Relaxed structures: Mg3Ti on amorphous SiO2

The learned potential PET-MAD made the oxide and the electrode by melting and quenching. DFT then relaxed the atoms toward forces of 0.1 eV/Å.

A periodic stack of oxide and electrode (Mg41O68Si34Ti14), relaxed in r2SCAN:
157
Lattice="10.5 0 0 0 10.5 0 0 0 25.9724" pbc="T T T"
O 4.155 2.531 0.033
O 5.155 0.132 0.099
O 1.91 6.224 0.231
Si 2.344 7.792 0.168
O 6.538 8.411 0.286
O 8.444 3.843 0.429
O 8.978 9.516 0.495
Si 5.081 9.088 0.596
Si 2.877 3.07 0.837
O 6.596 2.075 1.164
Si 7.89 8.536 1.173
O 1.849 8.698 1.41
O 8.619 7.09 1.453
Si 8.003 2.765 1.596
O 2.202 1.869 1.666
O 9.13 1.616 1.882
O 3.386 4.21 1.862
O 4.839 9.103 2.201
O 7.412 9.001 2.652
Si 1.625 9.274 2.932
O 0.1 9.925 2.852
O 7.703 3.485 3.046
Si 8.833 6.646 2.98
Si 9.853 0.852 3.153
Si 2.07 1.64 3.269
O 9.825 5.356 3.326
Si 5.949 9.339 3.342
O 2.508 0.072 3.44
Si 3.665 4.146 3.454
O 6.145 0.398 3.747
O 0.525 1.822 3.713
O 5.216 3.784 3.697
O 7.436 6.385 3.79
O 2.041 8.021 3.873
O 2.881 2.824 4.032
O 3.332 5.604 4.022
O 9.706 7.595 4.033
O 8.753 0.698 4.316
Si 6.667 3.556 4.286
Si 10.242 6.178 4.716
O 5.578 8.559 4.681
Si 7.257 0.697 4.891
Si 2.588 6.808 4.853
O 6.848 2.247 5.282
O 1.182 6.044 5.316
Si 7.519 6.13 5.411
O 6.845 4.643 5.521
O 9.109 5.857 5.887
O 3.368 7.246 6.132
O 7.166 10.117 6.1
O 6.967 7.289 6.339
Si 6.004 8.699 6.312
Mg 6.457 3.032 7.263
Mg 2.744 7.336 7.94
Mg 0.036 8.932 7.945
Mg 0.714 1.34 7.971
Mg 7.944 0.172 8.103
Mg 9.642 5.846 8.062
Mg 3.708 2.068 8.591
Mg 5.194 9.428 8.84
Mg 1.253 4.156 9.046
Mg 8.958 2.848 9.14
Ti 2.087 9.887 9.649
Mg 8.449 7.944 9.685
Ti 6.231 1.816 9.869
Mg 3.892 5.052 9.945
Mg 6.789 4.69 9.954
Ti 0.909 7.208 10.287
Ti 9.894 0.287 10.464
Ti 1.903 1.769 10.809
Ti 3.316 7.928 10.931
Ti 9.418 5.024 11.107
Ti 7.178 10.204 11.099
Ti 4.18 0.098 11.24
Mg 6.118 7.474 11.344
Ti 7.934 2.345 11.899
Mg 1.753 4.741 11.858
Mg 4.638 2.994 12.032
Ti 1.513 9.801 12.142
Mg 9.278 7.902 12.373
Mg 6.973 4.966 12.907
Mg 0.2 2.467 12.988
Mg 4.244 5.908 12.998
Mg 9.152 0.003 13.502
Ti 9.741 5.234 13.539
Mg 1.459 7.128 13.553
Mg 4.02 8.843 13.623
Mg 6.071 0.776 13.666
Mg 3.017 1.277 13.883
Mg 6.951 8.246 14.231
Mg 8.284 2.824 14.745
Mg 2.383 4.175 14.695
Mg 5.292 3.476 15.017
Mg 1.264 9.658 15.219
Ti 9.582 7.617 15.526
Ti 10.352 4.907 15.792
Mg 7.524 5.537 15.856
Mg 4.71 6.569 15.918
Mg 0.487 1.873 15.986
Mg 7.986 0.245 16.291
Mg 4.735 9.803 16.382
Mg 1.767 7.071 16.639
Mg 7.121 8.132 17.394
Mg 8.867 3.139 17.631
Mg 1.542 4.162 17.89
Mg 10.159 9.309 17.907
Mg 9.58 6.236 18.119
O 3.446 10.136 19.732
O 3.463 2.474 19.903
O 4.748 4.947 19.901
O 8.003 0.843 20.04
O 5.132 7.7 20.047
O 10.095 9.585 20.146
Si 4.661 9.24 20.42
O 5.955 2.679 20.479
Si 3.091 1.025 20.555
Si 4.547 3.491 20.616
O 5.754 10.457 20.552
O 1.481 0.979 20.741
Si 6.643 1.281 20.847
Si 5.027 6.264 20.855
Si 8.72 10.187 20.924
Si 0.531 10.344 21.339
O 7.691 9.145 21.628
O 6.338 5.821 21.785
O 3.751 6.314 21.878
O 4.112 8.972 21.942
O 9.686 0.428 22.045
O 3.842 1.016 22.023
O 4.017 3.772 22.14
O 7.23 1.469 22.357
O 1.271 9.37 22.379
Si 3.711 5.135 23.004
Si 4.23 10.219 22.959
Si 7.041 9.033 23.151
Si 6.395 6.036 23.435
O 6.361 7.639 23.494
O 5.795 10.088 23.462
Si 7.606 1.998 23.835
O 8.548 3.309 23.774
O 2.296 5.156 23.783
O 4.998 5.39 23.994
O 8.397 9.134 24.019
Si 1.552 9.573 23.974
O 3.046 10.236 24.086
O 7.653 5.563 24.362
O 6.183 2.21 24.571
O 0.29 10.35 24.649
O 1.618 8.173 24.738
O 8.439 1.031 24.829
Si 8.758 4.467 24.901
O 10.279 5.079 24.877
Si 9.212 10.139 24.986
Si 1.4 5.072 25.152
O 1.758 3.648 25.814
O 3.934 8.132 25.943
Si 5.533 1.712 25.969

A periodic stack of oxide and electrode (Mg41O68Si34Ti14), relaxed in r2SCAN:
157
Lattice="10.5 0 0 0 10.5 0 0 0 26.9702" pbc="T T T"
O 1.857 4.111 0.681
O 4.526 8.985 0.832
Si 5.939 8.234 0.956
O 9.211 7.923 1.117
Si 3.487 10.154 1.227
Si 10.228 6.69 1.323
O 7.056 9.312 1.374
O 9.436 5.295 1.606
O 9.312 0.005 1.815
O 0.899 1.807 1.788
O 2.228 9.337 1.867
Si 8.527 9.104 1.997
Si 1.641 3.253 2.06
O 5.803 7.068 2.125
O 4.205 0.762 2.159
Si 10.021 1.282 2.509
O 9.074 2.63 2.532
O 0.71 7.205 2.531
O 3.031 2.993 2.823
Si 9.539 4.181 2.787
O 3.266 7.035 2.836
Si 2.015 8.089 2.876
O 0.648 4.071 3.072
Si 4.753 7.41 3.308
Si 3.92 1.756 3.407
O 8.35 8.592 3.534
O 4.929 9.019 3.661
O 8.621 4.824 3.917
O 10.38 0.698 3.983
O 5.243 2.406 4.086
O 2.001 8.765 4.345
O 3.058 0.854 4.463
O 5.002 7.049 4.944
Si 8.181 8.436 5.142
Si 2.581 10.01 5.23
Si 5.178 8.726 5.268
O 6.431 4.692 5.442
Si 8.018 5.194 5.353
Si 10.278 0.252 5.538
O 8.205 6.829 5.549
Si 5.791 2.976 5.575
O 6.715 8.998 5.666
O 7.277 2.239 5.76
O 9.322 9.428 5.762
O 3.929 9.435 6.033
O 1.276 10.417 6.107
O 9.766 1.577 6.303
O 8.852 4.242 6.388
Si 8.573 2.623 6.664
Mg 5.096 5.743 6.797
Mg 4.177 2.842 7.785
O 8.431 2.485 8.249
Mg 1.944 5.428 8.271
Mg 7.295 3.766 9.174
Mg 9.894 1.75 9.369
Ti 3.703 7.605 9.359
Mg 2.815 0.163 9.577
Mg 0.684 8.193 9.642
Mg 6.809 6.943 9.725
Ti 4.543 5.046 9.766
Mg 2.192 3.055 10.13
Mg 5.191 2.188 10.688
Mg 9.705 5.205 10.687
Mg 8.401 9.614 10.767
Ti 2.167 5.992 11.014
Mg 5.425 9.549 10.957
Ti 6.569 4.63 11.686
Ti 4.683 6.714 11.714
Mg 0.401 0.32 11.797
Mg 8.395 2.299 12.052
Mg 2.681 8.648 12.068
Ti 3.87 4.277 12.465
Mg 10.346 7.842 12.657
Mg 3.108 1.194 12.766
Mg 0.962 3.389 12.794
Mg 7.277 7.356 12.826
Mg 5.814 1.973 13.712
Mg 9.183 5.086 13.686
Ti 1.808 5.938 13.727
Mg 5.16 9.364 13.938
Mg 8.368 10.03 13.86
Mg 6.324 4.721 14.477
Ti 4.257 6.606 14.464
Mg 0.736 1.085 14.71
Mg 2.003 8.807 14.941
Ti 3.435 3.956 15.141
Mg 8.444 2.387 15.17
Mg 10.039 7.129 15.665
Mg 3.714 0.952 15.845
Mg 6.998 7.617 15.844
Mg 0.541 3.914 15.917
Mg 6.61 0.159 16.344
Mg 2.28 6.184 16.627
Mg 9.531 10.051 16.844
Ti 5.785 2.853 16.892
Mg 7.997 4.959 16.933
Ti 5.024 5.386 16.917
Mg 4.391 8.536 16.994
Mg 1.433 1.162 17.749
Ti 3.299 3.473 17.854
Mg 1.53 8.68 18.155
Mg 8.266 2.176 18.3
Ti 4.777 1.067 18.73
Mg 3.757 6.491 19.196
Ti 5.333 3.655 19.392
O 9.588 3.382 19.696
O 5.065 10.441 20.263
Si 3.176 2.531 20.456
O 9.743 8.729 20.727
O 1.575 2.983 20.812
Si 9.103 4.516 20.836
O 7.477 4.711 20.767
O 5.054 6.052 20.812
Si 0.033 2.599 20.919
O 9.729 6.021 20.927
O 10.138 1.026 20.964
O 7.491 7.273 21.322
O 4.226 3.659 21.414
Si 6.611 5.946 21.427
Si 9.13 7.425 21.489
O 3.252 1.313 21.602
Si 4.359 0.127 21.68
Si 9.993 10.072 21.671
O 9.775 3.599 22.014
Si 4.506 5.055 22.126
O 3.493 9.305 22.186
O 0.838 9.757 22.502
O 8.614 10.061 22.571
O 5.997 5.288 22.813
O 5.46 0.467 22.864
O 3.302 5.618 22.985
O 9.326 7.674 23.11
Si 2.216 9.261 23.188
Si 8.43 8.91 23.738
O 2.041 7.749 23.781
O 6.985 8.213 23.993
O 9.732 1.799 24.058
Si 3.056 6.59 24.275
O 2.505 10.22 24.438
Si 5.584 0.674 24.457
O 4.484 7.277 24.638
O 7.083 1.245 24.845
O 4.322 1.578 24.987
O 8.862 9.809 25.041
Si 8.682 0.956 25.057
Si 5.755 8.188 25.062
O 5.364 9.749 25.22
O 1.634 1.988 25.34
Si 2.866 0.943 25.403
Si 0.079 2.435 25.35
O 2.453 5.611 25.425
O 0.208 4.044 25.606
O 9.471 1.661 26.353
Si 1.284 5.006 26.397
O 6.274 7.596 26.483
O 2.936 0.409 26.907
O 0.578 6.361 26.957

A periodic stack of oxide and electrode (Mg41O68Si34Ti14), relaxed in r2SCAN:
157
Lattice="10.5 0 0 0 10.5 0 0 0 27.1842" pbc="T T T"
Si 3.155 4.634 0.126
O 0.95 1.258 0.387
O 1.594 4.748 0.601
Si 1.78 8.754 0.556
Si 0.525 5.975 0.663
O 1.366 7.293 1.046
O 4.02 3.806 1.245
Si 4.148 2.174 1.37
O 6.513 7.65 1.421
O 9.871 5.881 1.792
O 1.847 9.763 1.816
Si 1.475 0.844 1.879
O 5.431 1.541 2.121
O 2.819 1.682 2.17
O 7.199 10.029 2.535
Si 7.01 8.409 2.761
O 0.331 1.09 3.008
Si 6.412 0.816 3.182
Si 9.558 6.514 3.249
O 8.459 7.734 3.195
O 7.351 1.996 3.79
O 5.737 8.252 3.797
O 0.525 6.775 3.969
O 8.913 5.322 4.122
O 5.657 0.173 4.484
Si 0.104 1.598 4.536
O 0.121 3.231 4.494
O 3.299 9.837 4.474
O 4.611 3.339 4.633
Si 4.84 9.264 4.72
O 2.583 5.116 5.045
Si 9.666 4.358 5.163
Si 1.392 6.22 5.247
O 9.196 1.189 5.292
Si 7.845 2.16 5.342
O 1.362 1.024 5.37
Si 4.128 4.712 5.464
O 5.109 5.911 5.554
Si 2.719 0.249 5.704
O 8.445 3.584 5.878
Si 4.913 2.474 6.002
O 2.005 7.489 5.996
O 0.184 5.328 6.084
O 3.876 1.265 6.242
O 6.47 2.031 6.237
O 4.613 8.548 6.183
O 4.34 3.758 6.927
Mg 5.784 6.989 6.976
O 2.532 9.827 7.042
Si 3.047 8.187 7.123
Mg 0.208 5.233 8.218
Mg 3.408 0.24 8.843
Mg 4.258 3.909 8.991
Mg 7.131 8.725 9.011
Mg 9.408 0.355 9.302
Mg 1.318 2.617 9.568
Mg 9.986 7.992 9.568
Mg 2.497 7.5 9.771
Mg 6.474 1.125 10.145
Mg 8.943 3.247 10.274
Mg 5.374 6.859 10.396
Mg 0.498 5.305 11.099
Mg 1.521 10.324 11.198
Ti 3.76 1.898 11.357
Mg 8.256 6.159 11.389
Ti 4.672 9.724 11.454
Mg 6.231 3.821 11.675
Mg 3.36 4.955 11.795
Ti 7.338 9.038 11.908
Mg 8.929 1.011 12.254
Mg 10.258 8.148 12.523
Ti 1.183 2.654 12.564
Mg 2.805 7.895 12.892
Ti 5.913 1.183 13.009
Ti 9.145 3.823 13.226
Mg 6.131 6.535 13.232
Ti 3.197 0.42 13.554
Ti 1.085 5.245 13.82
Ti 3.375 3.071 14.02
Mg 0.332 0.24 14.209
Mg 5.566 9.17 14.167
Ti 9.097 6.31 14.499
Ti 8.467 8.924 14.667
Mg 6.301 3.92 14.811
Mg 3.635 5.915 15.042
Mg 8.124 1.544 15.178
Ti 0.622 3.086 15.237
Ti 0.655 8.035 15.306
Mg 4.984 1.297 15.873
Mg 3.436 8.759 15.935
Mg 6.432 6.824 16.136
Mg 2.119 0.801 16.471
Ti 0.94 5.631 16.482
Mg 8.709 4.336 16.637
Mg 6.801 9.702 16.93
Mg 3.112 3.661 16.988
Mg 9.728 0.007 17.108
Mg 9.138 7.437 17.19
Mg 3.446 6.617 18.061
Mg 6.964 2.105 18.247
Mg 0.273 2.722 18.21
Mg 1.375 8.744 18.222
Mg 4.28 9.873 18.61
Mg 0.497 5.839 19.195
Si 9.851 0.272 19.913
O 6.781 1.874 20.113
O 0.084 1.908 20.275
O 0.442 9.514 20.514
O 8.678 0.277 21.092
O 0.654 6.769 21.088
Si 7.141 0.857 21.248
O 1.213 4.164 21.25
O 6.088 10.046 21.244
Si 0.403 2.742 21.628
Si 0.503 8.37 21.666
Si 1.293 5.579 22.077
O 4.42 8.191 22.353
O 9.597 8.353 22.414
O 2.773 6.085 22.467
O 1.287 1.79 22.608
O 9.651 3.276 22.554
Si 5.685 9.184 22.56
O 1.787 8.487 22.667
O 6.997 1.449 22.797
O 6.976 8.287 22.977
Si 3.101 7.583 23.057
O 0.361 5.438 23.387
Si 8.481 8.38 23.556
O 5.272 10.244 23.732
Si 10.055 4.111 23.908
Si 6.097 1.114 24.095
Si 1.301 1.804 24.233
O 8.639 9.732 24.415
O 8.753 7.127 24.508
O 5.171 2.36 24.562
O 0.619 3.2 24.722
O 3.3 7.445 24.655
O 2.786 1.587 24.76
O 0.475 0.619 24.921
O 8.845 4.577 24.866
O 6.884 0.791 25.476
Si 3.918 2.365 25.581
Si 8.863 6.016 25.642
Si 8.033 10.239 25.827
O 3.359 3.847 25.906
O 5.493 7.689 26.097
Si 3.905 7.471 26.157
O 10.279 6.106 26.422
Si 0.192 0.322 26.479
O 9.12 0.523 26.714
O 7.633 6.254 26.668
O 7.637 8.946 26.693
O 0.629 9.284 26.732
O 4.199 1.635 27.011
O 3.684 6.119 27.011
Si 6.81 7.613 27.02
O 3.204 8.678 26.978

A periodic stack of oxide and electrode (Mg41O68Si34Ti14), relaxed in r2SCAN:
157
Lattice="10.5 0 0 0 10.5 0 0 0 26.414" pbc="T T T"
Si 1.602 2.599 0.038
Si 7.551 4.331 0.143
O 3.717 9.041 0.087
O 6.255 5.283 0.205
O 0.206 3.061 0.745
Si 4.777 5.683 0.72
O 8.832 4.989 0.872
O 8.465 9.363 0.898
O 7.246 2.951 0.951
O 2.756 2.544 1.152
O 0.846 5.552 1.317
Si 10.209 4.414 1.478
O 4.781 7.102 1.513
Si 3.692 8.304 1.544
O 4.28 4.569 1.767
O 2.224 7.715 1.849
O 5.123 2.121 2.244
Si 3.81 3.098 2.235
O 10.112 7.721 2.188
Si 9.326 9.124 2.236
Si 0.966 6.842 2.293
Si 6.665 2.56 2.393
O 10.388 10.315 2.544
O 4.018 9.337 2.733
O 7.603 1.416 3.096
O 10.009 4.176 3.084
O 6.723 3.808 3.469
O 8.246 9.134 3.476
O 3.219 3.214 3.721
O 1.077 6.194 3.792
O 7.622 6.591 3.811
Si 0.436 0.178 4.04
O 1.455 1.405 4.06
Si 0.248 4.904 4.345
Si 7.334 8.124 4.317
Si 4.407 9.345 4.302
O 5.818 8.544 4.435
Si 8.153 1.216 4.607
O 4.62 0.398 4.715
O 0.994 9.328 4.702
O 9.601 0.64 4.864
Si 2.219 2.617 4.874
Si 6.849 3.614 5.063
O 1.125 3.834 5.145
Si 8.125 6.123 5.302
O 3.376 8.649 5.315
O 8.215 2.717 5.359
O 9.598 5.495 5.37
O 7.054 0.461 5.531
O 5.651 2.711 5.655
O 7.028 5.027 5.84
Si 5.539 1.07 5.855
O 7.93 7.697 5.878
Si 1.9 8.925 6.076
O 2.879 2.171 6.23
O 5.149 0.696 7.353
Mg 8.646 2.186 7.469
Mg 0.852 6.915 7.731
Mg 3.273 1.265 7.897
Mg 8.243 8.873 7.859
Mg 0.703 10.247 8.133
Mg 5.77 4.186 8.319
Ti 6.266 0.678 9.075
Mg 0.552 2.739 9.309
Mg 3.086 5.144 9.325
Mg 7.952 6.056 9.475
Mg 5.245 7.601 9.554
Ti 8.934 0.588 9.789
Ti 7.585 3.099 10.078
Mg 9.943 8.209 10.207
Mg 2.31 8.383 10.298
Ti 4.814 2.418 10.692
Mg 0.359 5.481 10.718
Ti 2.169 0.675 10.992
Ti 5.573 5.052 11.078
Ti 7.337 9.013 11.103
Ti 4.695 10.17 11.185
Ti 7.016 1.042 11.648
Mg 2.385 3.507 11.714
Mg 9.752 2.731 12.04
Mg 2.979 6.394 12.165
Mg 10.074 10.174 12.282
Mg 8.416 5.868 12.409
Mg 5.479 7.41 12.917
Ti 0.508 7.539 13.027
Mg 6.723 3.382 13.092
Ti 3.885 1.465 13.22
Ti 2.639 9.51 13.285
Mg 5.814 10.077 13.933
Mg 1.135 4.816 13.996
Mg 1.169 1.584 14.088
Mg 4.239 4.611 14.122
Mg 8.242 8.456 14.078
Mg 8.508 0.975 14.341
Mg 9.109 3.736 14.978
Mg 6.954 5.769 14.991
Ti 2.567 7.345 14.991
Mg 0.407 9.456 15.357
Mg 5.844 2.082 15.607
Mg 9.962 6.608 15.63
Ti 3.337 10.331 15.676
Mg 5.327 8.084 16.105
Mg 3.046 2.689 16.308
Mg 10.35 1.666 16.909
Mg 7.614 10.289 16.891
Mg 1.81 5.288 17.099
Mg 4.915 5.063 17.258
Mg 2.671 8.273 17.703
Mg 7.938 3.719 17.763
Mg 4.425 0.644 18.274
O 6.522 4.986 18.461
Si 3.973 3.076 19.35
Mg 1.254 10.457 19.299
O 2.468 3.382 20.034
O 7.78 3.512 20.028
Si 6.483 4.606 20.026
O 5.057 3.923 20.36
O 10.36 3.584 20.725
O 1.052 1.256 20.842
O 0.284 9.49 20.865
Si 1.314 2.869 21.014
Si 8.898 2.954 21.102
O 6.779 5.828 21.059
O 9.048 1.351 21.163
O 8.833 7.481 21.188
Si 10.27 0.434 21.819
Si 9.913 8.477 21.867
Si 7.614 6.8 22.044
O 1.726 3.17 22.539
O 8.38 3.457 22.54
O 9.274 9.762 22.61
O 6.762 8.024 22.701
O 0.284 7.598 22.925
O 0.423 0.997 23.246
O 8.225 5.956 23.28
O 2.44 5.378 23.544
Si 8.759 4.49 23.712
Si 1.437 4.131 23.781
O 10.363 4.517 23.9
O 4.995 9.719 24.02
Si 6.381 8.8 24.068
O 3.342 7.718 24.166
Si 0.444 7.961 24.512
O 1.212 9.384 24.61
Si 0.584 0.368 24.725
Si 2.726 6.364 24.776
O 7.478 9.689 24.805
O 7.972 4.016 25.036
Si 4.317 8.636 25.053
O 1.911 3.606 25.232
O 5.734 7.781 25.194
O 1.26 6.825 25.316
O 9.515 8.123 25.252
O 9.67 0.294 25.5
O 1.541 1.169 25.733
Si 8.766 9.488 25.723
O 3.697 5.785 25.925

A periodic stack of oxide and electrode (Mg41O68Si34Ti14), relaxed in r2SCAN:
157
Lattice="10.5 0 0 0 10.5 0 0 0 27.0467" pbc="T T T"
Si 1.242 5.908 0.118
O 1.897 1.648 0.232
Si 0.922 2.961 0.39
O 7.728 9.823 0.544
O 5.307 8.024 0.709
O 1.372 4.443 0.818
O 1.449 9.595 0.802
Si 6.056 5.006 1.217
O 0.948 7.018 1.259
O 7.358 6.045 1.361
O 10.279 2.555 1.481
O 4.676 5.743 1.647
Si 1.636 8.356 1.849
Si 4.649 7.345 2.022
Si 8.06 9.992 2.102
O 3.169 7.975 2.199
O 9.622 10.42 2.229
O 6.614 4.094 2.486
O 7.106 0.679 2.696
O 9.264 4.606 2.744
Si 7.803 5.229 2.724
Si 9.99 3.193 2.936
O 7.859 8.66 3.003
O 0.897 8.817 3.236
O 5.493 7.607 3.388
Si 0.134 10.225 3.475
O 1.266 0.871 3.728
O 0.909 3.484 3.676
O 9.209 2.168 3.911
O 7.637 6.195 3.978
Si 7.006 7.71 4.029
Si 6.378 0.946 4.096
O 5.062 1.891 4.061
Si 1.331 2.25 4.62
O 5.917 10.045 4.737
O 9.634 10.26 4.814
O 2.766 2.648 5.205
O 7.376 1.607 5.294
Si 9.172 1.318 5.4
Si 4.165 1.909 5.427
O 7.326 8.037 5.588
O 0.233 2.04 5.826
O 3.857 0.416 5.965
Mg 9.173 8.631 6.136
Si 5.132 9.842 6.222
O 5.093 2.717 6.531
O 8.962 0.911 6.997
Si 6.657 2.042 7.054
O 6.104 0.435 7.277
Mg 6.31 7.71 7.386
Mg 0.074 1.867 7.83
Mg 4.159 3.705 8.161
Mg 1.747 5.764 8.265
Mg 8.411 10.207 8.585
Mg 0.776 8.877 8.658
Mg 9.092 6.801 8.933
Mg 5.388 10.367 9.125
Mg 2.515 1.158 9.506
Mg 7.838 3.025 9.669
Mg 6.116 5.538 9.848
Mg 3.871 7.693 9.865
Mg 0.316 4.005 10.331
Ti 6.859 8.206 10.551
Mg 10.173 1.107 10.656
Mg 4.916 2.287 10.889
Ti 0.895 6.806 10.972
Mg 3.241 4.844 11.06
Ti 9.42 8.761 11.253
Ti 1.578 9.447 11.505
Mg 7.278 0.53 11.689
Ti 8.749 6.208 11.774
Ti 4.567 9.766 11.906
Mg 2.059 2.039 12.337
Mg 6.557 4.135 12.479
Ti 5.421 6.999 12.504
Ti 2.919 7.478 12.603
Mg 9.214 3.071 12.753
Ti 1.026 5.046 13.207
Ti 7.553 8.405 13.202
Ti 0.293 7.729 13.41
Mg 10.137 0.121 13.518
Ti 4.702 1.435 13.726
Mg 3.942 4.469 13.892
Ti 2.666 9.86 13.97
Ti 5.189 9.242 14.554
Mg 7.455 0.649 14.696
Mg 8.985 5.581 14.664
Mg 2.234 2.153 15.24
Mg 6.101 6.493 15.324
Mg 6.689 3.465 15.357
Mg 2.913 7.036 15.367
Mg 9.696 2.609 15.616
Mg 8.636 8.462 15.887
Mg 0.426 10.398 16.383
Mg 5.114 1.313 16.682
Mg 1.014 4.74 16.678
Mg 4.103 4.262 16.881
Mg 3.211 9.726 16.883
Mg 6.137 8.865 17.425
Mg 8.18 0.699 17.675
Mg 8.07 5.901 17.687
Mg 2.312 1.952 18.179
Mg 6.606 3.337 18.474
O 7.696 4.792 19.289
Si 0.721 4.266 19.413
O 1.604 2.73 19.931
O 1.532 5.676 19.879
O 9.941 4.073 20.49
Si 8.451 4.705 20.721
O 2.61 0.407 21.135
Si 2.025 6.45 21.228
O 2.558 8.04 21.157
Si 1.667 1.777 21.287
O 0.18 1.024 21.413
O 8.676 6.177 21.379
O 9.747 8.561 21.372
O 7.468 3.822 21.704
O 3.173 5.427 21.785
Si 2.46 9.482 21.973
Si 10.156 10.043 21.996
O 0.73 6.482 22.192
Si 9.737 7.11 22.17
O 2.324 2.852 22.397
O 4.897 3.519 22.529
Si 3.38 4.11 22.725
O 8.733 10.377 22.665
O 1.018 9.572 22.756
Si 6.479 3.286 22.881
O 6.826 1.699 23.126
O 3.485 9.588 23.225
Si 8.105 0.903 23.72
O 9.336 7.108 23.747
O 9.305 1.941 24.102
O 3.206 4.806 24.216
O 6.765 4.039 24.272
O 2.559 7.534 24.445
Si 2.965 9.115 24.695
O 7.822 0.079 25.086
Si 3.315 6.204 25.053
Si 9.329 6.771 25.336
O 4.853 6.64 25.369
O 1.858 10.118 25.352
O 6.698 8.374 25.591
Si 9.58 2.147 25.68
Si 7.376 4.252 25.743
O 8.2 5.646 25.671
O 4.191 9.166 25.737
O 0.295 3.171 25.948
O 0.181 6.123 25.963
O 9.168 8.255 26.017
Si 5.254 8.02 26.142
Si 7.919 9.295 26.08
O 8.246 2.939 26.221
O 10.168 0.726 26.344
O 2.709 6.065 26.535
Si 1.221 0.244 26.714
O 6.127 4.345 26.802

A periodic stack of oxide and electrode (Mg41O68Si34Ti14), relaxed in r2SCAN:
157
Lattice="10.5 0 0 0 10.5 0 0 0 24.8257" pbc="T T T"
Si 6.119 5.141 0.33
Si 3.359 6.146 0.431
O 4.848 9.757 0.514
Si 3.573 0.308 0.565
O 8.734 2.938 0.711
O 7.469 10.103 0.772
O 4.891 6 0.861
Si 10.397 7.295 0.902
O 2.226 9.993 0.926
O 2.605 4.796 0.963
O 8.777 7.328 0.986
O 0.28 5.732 1.065
O 2.814 7.479 1.1
O 0.616 3.065 1.541
O 7.263 5.068 1.479
O 3.66 1.474 1.664
Si 1.19 4.578 1.737
Si 2.166 8.708 1.885
Si 9.646 2.481 2.01
Si 7.968 6.4 2.047
O 0.606 8.236 2.048
O 9.463 0.835 2.103
Si 7.923 0.258 2.204
O 7.14 1.636 2.513
O 5.166 3.451 2.55
O 6.803 7.304 2.686
Si 4.036 2.321 2.97
O 9.082 6.026 3.148
O 3.061 9.152 3.195
O 1.216 4.785 3.366
O 7.593 9.705 3.409
Si 6.26 2.604 3.454
O 9.367 3.131 3.469
O 3.15 6.679 3.632
O 2.804 2.893 3.786
Si 6.962 8.296 3.943
O 5.072 1.599 4.036
Si 3.786 8.106 4.226
O 7.074 3.552 4.444
O 5.384 8.384 4.471
Si 1.817 3.866 4.603
Si 9.334 6.468 4.675
Si 2.052 6.598 4.896
O 0.422 6.91 4.884
O 8.13 7.613 4.936
Si 8.661 3.405 4.984
O 9.084 5.065 5.501
O 0.954 3 5.605
O 2.401 5.128 5.553
O 2.848 7.899 5.597
Mg 8.549 2.166 7.392
Mg 10.181 10.21 7.449
Ti 1.128 2.633 7.516
Mg 9.462 5.036 7.619
Mg 3.114 4.816 7.939
Mg 8.005 8.205 8.031
Mg 5.417 10.268 8.054
Mg 0.854 7.434 8.25
Mg 2.358 10.229 8.511
Mg 5.59 2.733 8.661
Mg 6.58 5.603 9.257
Mg 4.131 7.744 9.409
Mg 7.755 0.613 9.62
Ti 0.154 1.544 9.638
Ti 0.938 4.304 9.777
Ti 2.84 2.235 9.871
Ti 9.233 6.43 10.167
Ti 8.718 3.691 10.301
Mg 10.004 9.268 10.425
Mg 4.003 4.808 10.86
Mg 7.085 8.368 10.885
Mg 1.602 7.02 11.102
Mg 5.024 0.149 11.164
Mg 6.17 2.935 11.541
Mg 2.118 10.216 11.516
Mg 0.657 2.455 12.15
Ti 7.469 5.631 12.054
Ti 10.242 5.056 12.167
Mg 8.706 0.843 12.355
Mg 4.577 7.352 12.417
Ti 3.393 2.259 12.633
Ti 9.508 7.575 12.848
Ti 2.283 4.847 13.25
Ti 8.443 3.695 13.69
Mg 1.861 7.808 13.905
Mg 6.995 9.137 13.881
Mg 5.211 4.5 13.957
Mg 6.072 1.575 14.076
Mg 3.953 10.065 14.126
Mg 1.032 0.309 14.221
Ti 10.366 5.813 14.814
Ti 0.491 3.271 14.853
Mg 7.513 6.411 14.946
Mg 8.805 1.17 15.326
Mg 3.291 2.397 15.413
Mg 4.631 7.367 15.351
Mg 9.665 8.619 15.696
Mg 2.639 5.253 16.081
Mg 8.692 4.088 16.588
Mg 2.119 8.575 16.758
Mg 5.977 2.462 17.005
Mg 6.593 9.693 17.048
Mg 1.037 1.302 17.114
Mg 5.846 5.634 17.562
Mg 0.218 6.129 17.81
O 6.566 0.877 18.175
O 8.872 1.631 19.131
O 1.181 1.735 19.308
Si 6.437 8.367 19.392
Si 7.282 1.378 19.516
O 6.038 6.691 19.481
O 3.965 2.363 19.737
O 6.576 2.808 19.894
O 0.821 5.716 19.86
Si 10.159 1.905 20.034
Si 2.51 1.994 20.332
O 5.377 9.25 20.45
Si 5.156 3.091 20.603
O 10.035 3.443 20.581
O 4.905 4.684 20.625
O 7.585 8.474 20.694
O 7.209 0.561 20.925
Si 0.791 4.377 20.937
Si 5.867 5.95 20.938
O 2.046 3.371 21.084
O 2.722 7.041 21.149
O 10.212 0.83 21.198
Si 1.166 6.703 21.201
O 2.732 0.721 21.285
Si 6.652 9.609 21.438
O 7.276 5.396 21.529
O 0.327 8.009 21.589
O 5.166 6.972 21.981
O 5.121 2.542 22.134
O 0.824 5.416 22.187
Si 3.672 7.405 22.42
O 3.426 8.988 22.71
Si 2.712 10.447 22.709
Si 10.247 0.492 22.765
O 8.769 7.112 22.803
Si 8.024 5.721 22.942
Si 9.906 8.204 22.941
O 9.275 9.709 23.01
O 7.559 2.606 23.09
O 6.44 9.605 23.068
O 1.164 10.338 23.119
O 9.058 4.555 23.44
O 9.996 1.893 23.531
Si 5.999 2.574 23.491
O 3.253 6.437 23.654
O 3.367 0.861 23.871
Si 8.877 3.01 23.934
O 6.847 5.984 23.994
O 0.289 7.864 24.26
O 5.878 1.288 24.411
O 5.593 3.792 24.457
Si 6.215 10.227 24.568
